Relaxed crystal structures

LiMnRhAs (F-43m), relaxed in r2SCAN:
{"group": "F-43m", "cell": {"a": 6.033}, "sites": [["Mn", "4a", 0, 0, 0], ["As", "4b", 0.5, 0.5, 0.5], ["Rh", "4c", 0.25, 0.25, 0.25], ["Li", "4d", 0.75, 0.75, 0.75]]}

Mn2FeRh3Si2 (R3m), relaxed in r2SCAN:
{"group": "R3m", "cell": {"a": 4.142, "c": 20.328}, "sites": [["Fe", "3a", 0, 0, 0], ["Mn", "3a", 0, 0, 0.1224], ["Rh", "3a", 0, 0, 0.25], ["Si", "3a", 0, 0, 0.3722], ["Rh", "3a", 0, 0, 0.5013], ["Mn", "3a", 0, 0, 0.6284], ["Rh", "3a", 0, 0, 0.7513], ["Si", "3a", 0, 0, 0.8795]]}

Rh2MnAl (Fm-3m), relaxed in PBE:
{"group": "Fm-3m", "cell": {"a": 6.04}, "sites": [["Mn", "4a", 0, 0, 0], ["Al", "4b", 0.5, 0.5, 0.5], ["Rh", "8c", 0.25, 0.25, 0.25]]}

MnRh2TiTe2 (I-42d), relaxed in r2SCAN:
{"group": "I-42d", "cell": {"a": 6.168, "c": 12.249}, "sites": [["Mn", "4a", 0, 0, 0], ["Ti", "4b", 0, 0, 0.5], ["Rh", "8d", 0.276, 0.25, 0.125], ["Te", "8c", 0, 0, 0.2428]]}

MnRh3Ti2Te3 (Imm2), relaxed in r2SCAN:
{"group": "Imm2", "cell": {"a": 4.378, "b": 13.031, "c": 6.163}, "sites": [["Mn", "2a", 0, 0, 0], ["Ti", "4d", 0, 0.3321, 0.0088], ["Te", "2a", 0, 0, 0.4984], ["Te", "4d", 0, 0.3383, 0.5116], ["Rh", "2b", 0, 0.5, 0.2323], ["Rh", "4d", 0, 0.1746, 0.2666]]}
